Relaxed structures: P31c Si3N4(10-10) on Pm-3m KMgF3(110)

1 cell of Si3N4(10-10) on 2 of KMgF3(110), with [0001] along [1-10]; the film is strained by +2.0% and −0.5% in the plane and −0.5% along its normal. The learned potential PET-MAD placed the film on the substrate, for up to three pairs of terminations. DFT then relaxed up to 6 Å on each side of the interface, with the rest of the substrate held and the rest of the film rigid, and the same atoms of each slab alone.

The interface (42 F, 14 K, 14 Mg, 48 N and 36 Si atoms), relaxed in r2SCAN+rVV10:
154
Lattice="0 5.5861 0 -7.9 0 0 0 0 53.76" pbc="T T F"
F -5.925 4.186 6.873
F -1.975 4.186 6.873
K -7.899 5.454 7.875
K -3.949 5.454 7.875
F -3.95 2.564 8.057
F 0 2.564 8.057
Mg -5.924 2.843 8.167
Mg -1.974 2.843 8.167
F -5.926 1.271 9.35
F -1.976 1.271 9.35
F -5.927 4.09 9.614
F -1.977 4.09 9.614
F -3.95 0.011 10.895
F 0 0.011 10.895
K -3.95 2.759 10.924
K 0 2.759 10.924
Mg -5.924 5.579 10.882
Mg -1.974 5.579 10.882
F -5.925 1.397 12.3
F -1.975 1.397 12.3
F -5.925 4.19 12.3
F -1.975 4.19 12.3
K -3.95 0 13.696
K 0 0 13.696
Mg -5.925 2.793 13.696
F -3.95 2.793 13.696
Mg -1.975 2.793 13.696
F 0 2.793 13.696
F -5.925 1.397 15.093
F -1.975 1.397 15.093
F -5.925 4.19 15.093
F -1.975 4.19 15.093
Mg -5.925 0 16.489
F -3.95 0 16.489
Mg -1.975 0 16.489
F 0 0 16.489
K -3.95 2.793 16.489
K 0 2.793 16.489
F -5.925 1.397 17.886
F -1.975 1.397 17.886
F -5.925 4.19 17.886
F -1.975 4.19 17.886
K -3.95 0 19.282
K 0 0 19.282
Mg -5.925 2.793 19.282
F -3.95 2.793 19.282
Mg -1.975 2.793 19.282
F 0 2.793 19.282
F -5.942 1.404 20.686
F -1.961 1.413 20.715
F -5.942 4.184 20.683
F -1.96 4.198 20.684
F -3.953 0.011 21.964
F 0 0.013 22.098
K -3.914 2.783 22.123
K -0.041 2.805 22.108
Mg -5.941 5.583 22.056
Mg -1.961 5.583 22.112
F -5.905 1.375 23.508
F -5.914 4.178 23.496
F -2.005 4.161 23.507
F -1.998 1.366 23.61
K -3.969 5.443 24.478
F -0.005 2.982 24.718
K -7.852 0.036 24.842
Mg -5.981 2.753 24.918
F -3.976 2.893 25.008
Mg -1.921 2.747 25.174
F -1.83 4.519 26.422
N -3.846 0.541 26.788
N -1.247 1.538 26.848
N -6.34 1.887 26.764
F -6.462 4.597 26.94
Si -2.297 0.312 27.317
Si -4.928 1.488 27.484
Si -7.739 1.773 27.76
Si -6.728 4.547 28.547
N -7.626 0.372 28.881
N -7.658 3.141 28.871
N -2.413 5.417 28.977
N -4.68 1.609 29.157
N -5.196 4.412 29.368
Si -3.993 0.074 29.657
Si -1.042 0.135 30.001
Si -5.042 2.897 30.24
Si -0.107 2.911 30.562
N -1.268 1.652 30.844
N -0.729 4.442 31.14
N -6.424 2.611 31.23
N -3.64 0.311 31.335
N -3.738 3.107 31.367
Si -2.751 1.744 31.753
Si -3.786 4.532 32.36
Si -6.183 2.918 32.916
Si -0.797 4.551 32.879
N -5.347 4.442 33.142
N -7.846 3.132 33.43
N -7.844 0.339 33.475
N -2.442 1.755 33.456
N -2.439 4.548 33.453
N -5.346 1.65 33.761
Si -6.181 0.127 33.987
Si -0.798 1.758 34.026
Si -3.79 1.749 34.56
Si -2.753 4.547 35.158
N -3.729 0.327 35.553
N -3.663 3.129 35.577
N -6.4 5.381 35.672
N -0.728 1.63 35.756
N -1.266 4.433 36.067
Si -0.087 0.107 36.321
Si -5.028 0.104 36.693
Si -1.076 2.896 36.888
Si -4.038 2.899 37.262
N -5.219 1.641 37.515
N -4.675 4.426 37.824
N -2.448 2.587 37.905
N -7.613 0.335 38.006
N -7.68 3.119 38.033
Si -6.705 1.753 38.425
Si -7.738 4.542 39.025
Si -2.233 2.918 39.591
Si -4.747 4.551 39.554
N -1.397 4.442 39.817
N -6.392 1.755 40.131
N -3.896 3.132 40.106
N -6.389 4.548 40.128
N -3.894 0.339 40.151
N -1.396 1.65 40.436
Si -2.231 0.127 40.663
Si -4.748 1.758 40.702
Si -7.74 1.749 41.236
Si -6.703 4.529 41.822
N -7.682 0.308 42.209
N -7.596 3.105 42.265
N -2.466 5.394 42.348
N -4.694 1.654 42.441
N -5.221 4.422 42.722
Si -4.08 0.101 42.964
Si -1.063 0.053 43.343
Si -5.009 2.931 43.616
Si -0.035 2.898 43.954
N -1.217 1.607 44.195
N -0.699 4.41 44.465
N -3.756 0.385 44.625
Si -2.797 1.751 44.74
N -6.371 2.656 44.655
N -3.608 3.193 44.677
Si -3.725 4.668 45.848
Si -6.359 3.461 46.221
Si -0.994 4.381 46.205
N -5.162 4.447 46.61
N -2.362 5.052 46.721
N -7.851 3.355 46.901

The strained slab of P31c Si3N4(10-10) alone (48 N and 36 Si atoms), relaxed in r2SCAN+rVV10:
84
Lattice="0 5.5861 0 -7.9 0 0 0 0 33.6" pbc="T T F"
N -3.893 1.116 6.645
N -1.067 1.601 6.832
N -6.298 2.881 7.262
Si -2.409 0.877 7.355
Si -4.905 1.986 7.549
Si -7.708 1.851 7.86
Si -6.697 4.247 8.514
N -7.505 0.236 8.757
N -2.457 5.573 8.873
N -7.88 3.114 9.051
N -4.715 1.624 9.214
N -5.164 4.36 9.39
Si -4.034 0.087 9.66
Si -1.004 0.078 9.919
Si -5.031 2.882 10.332
Si -0.162 2.883 10.7
N -1.25 1.557 10.899
N -0.784 4.44 11.182
N -3.651 0.274 11.344
N -6.435 2.619 11.293
N -3.725 3.071 11.439
Si -2.74 1.686 11.79
Si -3.784 4.517 12.401
Si -0.801 4.561 12.924
Si -6.188 2.928 12.962
N -5.352 4.452 13.188
N -7.849 0.349 13.521
N -2.446 1.764 13.502
N -7.85 3.142 13.476
N -2.443 4.557 13.499
N -5.35 1.66 13.807
Si -6.186 0.136 14.033
Si -0.803 1.768 14.072
Si -3.795 1.759 14.606
Si -2.758 4.557 15.204
N -3.733 0.337 15.599
N -3.667 3.139 15.623
N -6.405 5.391 15.718
N -0.733 1.639 15.802
N -1.271 4.442 16.113
Si -0.091 0.117 16.366
Si -5.033 0.114 16.739
Si -1.08 2.906 16.933
Si -4.043 2.909 17.308
N -5.224 1.65 17.561
N -4.68 4.435 17.87
N -2.453 2.597 17.951
N -7.618 0.344 18.052
N -7.685 3.129 18.079
Si -6.709 1.763 18.471
Si -7.743 4.552 19.07
Si -2.238 2.928 19.637
Si -4.751 4.561 19.6
N -1.402 4.452 19.863
N -3.899 0.349 20.197
N -6.396 1.764 20.177
N -3.9 3.142 20.152
N -6.393 4.557 20.174
N -1.4 1.66 20.482
Si -2.236 0.136 20.709
Si -4.753 1.768 20.748
Si -7.745 1.759 21.282
Si -6.708 4.539 21.868
N -7.687 0.318 22.255
N -7.601 3.115 22.311
N -2.471 5.404 22.394
N -4.699 1.664 22.487
N -5.226 4.432 22.768
Si -4.084 0.111 23.01
Si -1.068 0.063 23.389
Si -5.013 2.94 23.662
Si -0.039 2.907 24
N -1.221 1.617 24.241
N -0.703 4.419 24.511
N -3.761 0.394 24.671
N -6.376 2.666 24.701
N -3.612 3.203 24.723
Si -2.802 1.761 24.786
Si -3.73 4.678 25.894
Si -6.364 3.47 26.267
Si -0.999 4.391 26.251
N -5.167 4.457 26.656
N -2.367 5.061 26.766
N -7.856 3.364 26.947

The interface (42 F, 14 K, 14 Mg, 48 N and 36 Si atoms), relaxed in r2SCAN+rVV10:
154
Lattice="0 5.5861 0 -7.9 0 0 0 0 53.76" pbc="T T F"
F -5.925 4.186 7.325
F -1.975 4.186 7.325
K -7.899 5.454 8.326
K -3.949 5.454 8.326
F -3.95 2.564 8.509
F 0 2.564 8.509
Mg -5.924 2.843 8.619
Mg -1.974 2.843 8.619
F -5.926 1.271 9.801
F -1.976 1.271 9.801
F -5.927 4.09 10.066
F -1.977 4.09 10.066
F -3.95 0.011 11.347
F 0 0.011 11.347
Mg -5.924 5.579 11.334
Mg -1.974 5.579 11.334
K -3.95 2.759 11.375
K 0 2.759 11.375
F -5.925 1.397 12.751
F -1.975 1.397 12.751
F -5.925 4.19 12.751
F -1.975 4.19 12.751
K -3.95 0 14.147
K 0 0 14.147
Mg -5.925 2.793 14.147
F -3.95 2.793 14.147
Mg -1.975 2.793 14.147
F 0 2.793 14.147
F -5.925 1.397 15.544
F -1.975 1.397 15.544
F -5.925 4.19 15.544
F -1.975 4.19 15.544
Mg -5.925 0 16.941
F -3.95 0 16.941
Mg -1.975 0 16.941
F 0 0 16.941
K -3.95 2.793 16.941
K 0 2.793 16.941
F -5.925 1.397 18.337
F -1.975 1.397 18.337
F -5.925 4.19 18.337
F -1.975 4.19 18.337
K -3.95 0 19.734
K 0 0 19.734
Mg -5.925 2.793 19.734
F -3.95 2.793 19.734
Mg -1.975 2.793 19.734
F 0 2.793 19.734
F -5.912 4.269 21.029
F -1.983 4.202 21.142
F -1.98 1.405 21.174
F -5.921 1.457 21.213
F -0.006 0.006 22.527
K -3.858 2.791 22.516
K -0.108 2.772 22.542
Mg -5.943 5.546 22.512
F -3.944 0.024 22.574
Mg -1.953 5.583 22.591
F -5.951 3.922 23.62
F -1.951 4.153 23.961
F -5.995 1.127 24.13
F -1.924 1.409 24.107
Mg -5.959 2.746 25.11
K -3.745 0.076 25.211
F -4.022 2.72 25.276
F -7.863 2.742 25.511
K -0.268 0.089 25.621
Mg -2.036 2.886 25.721
F -5.862 4.601 25.984
F -2.148 4.512 26.623
Si -5.708 4.351 27.581
N -2.559 1.919 27.82
N -5.387 2.678 27.791
N -4.82 0.014 28.189
N -7.297 4.192 28.211
Si -4.106 1.627 28.297
N -7.896 1.346 28.498
Si -6.858 2.613 28.784
Si -1.62 1.599 29.201
Si -7.76 5.42 29.305
Si -4.839 5.482 29.947
N -1.458 5.542 29.943
N -4.075 1.423 30.093
N -3.958 4.123 30.446
N -6.444 2.691 30.457
N -1.353 2.822 30.502
N -6.467 5.446 30.475
Si -2.262 4.305 30.847
Si -4.8 2.7 30.97
Si -7.809 2.676 31.497
Si -6.793 5.453 32.139
N -7.706 1.289 32.523
N -7.74 4.074 32.524
N -2.497 4.573 32.575
N -4.707 2.757 32.694
N -5.276 5.56 33.006
Si -4.096 4.3 33.26
Si -1.138 4.303 33.632
Si -5.085 1.51 33.827
Si -0.148 1.508 34.201
N -1.329 2.766 34.454
N -6.458 1.819 34.844
N -0.785 5.567 34.763
N -3.723 4.072 34.945
N -3.79 1.288 34.972
Si -2.814 2.654 35.364
Si -3.848 5.45 35.964
Si -6.243 1.488 36.531
Si -0.856 5.442 36.493
N -5.407 5.551 36.756
N -0.005 1.274 37.045
N -2.501 2.652 37.071
N -0.004 4.067 37.09
N -2.498 5.445 37.068
N -5.405 2.756 37.375
Si -0.858 2.649 37.641
Si -6.241 4.28 37.602
Si -3.849 2.657 38.175
Si -2.813 5.446 38.773
N -3.722 1.278 39.192
N -3.789 4.08 39.168
N -6.46 4.612 39.287
N -0.788 2.777 39.371
N -1.326 5.56 39.682
Si -0.146 4.3 39.935
Si -5.088 4.303 40.307
Si -1.135 1.51 40.502
Si -4.098 1.508 40.877
N -5.279 2.766 41.13
N -4.735 5.567 41.438
N -2.508 1.819 41.52
N -7.733 1.289 41.594
N -7.699 4.086 41.612
Si -6.793 2.663 41.995
Si -7.806 5.482 42.616
Si -4.824 5.495 43.153
Si -2.269 1.522 43.255
N -1.365 0.031 43.553
N -3.972 1.333 43.673
N -6.488 2.64 43.673
N -6.463 5.504 43.683
N -4.125 4.2 43.996
Si -4.853 2.696 44.154
N -1.468 2.744 44.182
Si -7.782 2.641 44.842
Si -1.61 4.433 44.878
Si -6.871 5.399 45.354
N -0.008 4.153 45.606
Si -4.061 4.455 45.8
N -7.294 1.417 45.969
N -4.79 2.827 45.971
N -2.558 4.877 46.154
N -5.364 5.484 46.292
Si -5.673 1.538 46.442

The strained slab of P31c Si3N4(10-10) alone (48 N and 36 Si atoms), relaxed in r2SCAN+rVV10:
84
Lattice="0 5.5861 0 -7.9 0 0 0 0 32" pbc="T T F"
Si -5.649 4.311 6.604
N -5.338 2.676 6.764
N -2.539 2.055 6.886
N -4.769 0.012 7.077
N -7.27 4.188 7.09
Si -4.046 1.633 7.255
N -7.886 1.341 7.446
Si -6.847 2.589 7.701
Si -1.592 1.618 8.167
Si -7.763 5.414 8.211
Si -4.845 5.459 8.894
N -1.453 5.519 8.864
N -4.115 1.385 9.053
N -6.448 2.698 9.379
N -3.957 4.103 9.377
N -6.477 5.417 9.391
N -1.342 2.812 9.48
Si -2.256 4.292 9.782
Si -4.808 2.685 9.906
Si -7.796 2.677 10.442
Si -6.788 5.446 11.068
N -7.691 1.284 11.455
N -7.724 4.07 11.47
N -2.493 4.572 11.507
N -4.709 2.754 11.627
N -5.271 5.555 11.938
Si -4.091 4.295 12.191
Si -1.133 4.298 12.564
Si -5.08 1.505 12.758
Si -0.143 1.503 13.133
N -1.324 2.761 13.386
N -0.78 5.562 13.694
N -6.453 1.814 13.776
N -3.785 1.283 13.903
N -3.718 4.067 13.877
Si -2.809 2.649 14.296
Si -3.843 5.446 14.895
Si -0.851 5.437 15.425
Si -6.238 1.483 15.462
N -5.402 5.546 15.688
N 0 1.269 15.976
N -2.496 2.647 16.002
N -7.899 4.062 16.021
N -2.493 5.44 15.999
N -5.4 2.751 16.307
Si -6.236 4.275 16.533
Si -0.853 2.644 16.572
Si -3.844 2.652 17.107
Si -2.808 5.441 17.704
N -3.717 1.273 18.123
N -3.783 4.075 18.099
N -6.454 4.607 18.218
N -0.783 2.772 18.302
N -1.321 5.555 18.613
Si -0.141 4.295 18.867
Si -5.083 4.298 19.239
Si -1.13 1.505 19.433
Si -4.093 1.503 19.808
N -5.274 2.761 20.061
N -4.73 5.562 20.37
N -7.728 1.284 20.526
N -2.503 1.814 20.451
N -7.694 4.081 20.544
Si -6.788 2.658 20.927
Si -7.801 5.477 21.548
Si -4.819 5.49 22.084
Si -2.264 1.517 22.186
N -1.36 0.026 22.485
N -3.967 1.328 22.605
N -6.483 2.635 22.604
N -6.458 5.5 22.614
N -4.12 4.195 22.927
Si -4.848 2.691 23.085
N -1.463 2.739 23.113
Si -7.777 2.636 23.773
Si -1.605 4.428 23.809
Si -6.866 5.395 24.286
N -0.003 4.148 24.538
Si -4.056 4.45 24.731
N -7.289 1.412 24.901
N -4.785 2.822 24.903
N -2.553 4.872 25.086
N -5.359 5.479 25.223
Si -5.668 1.533 25.373
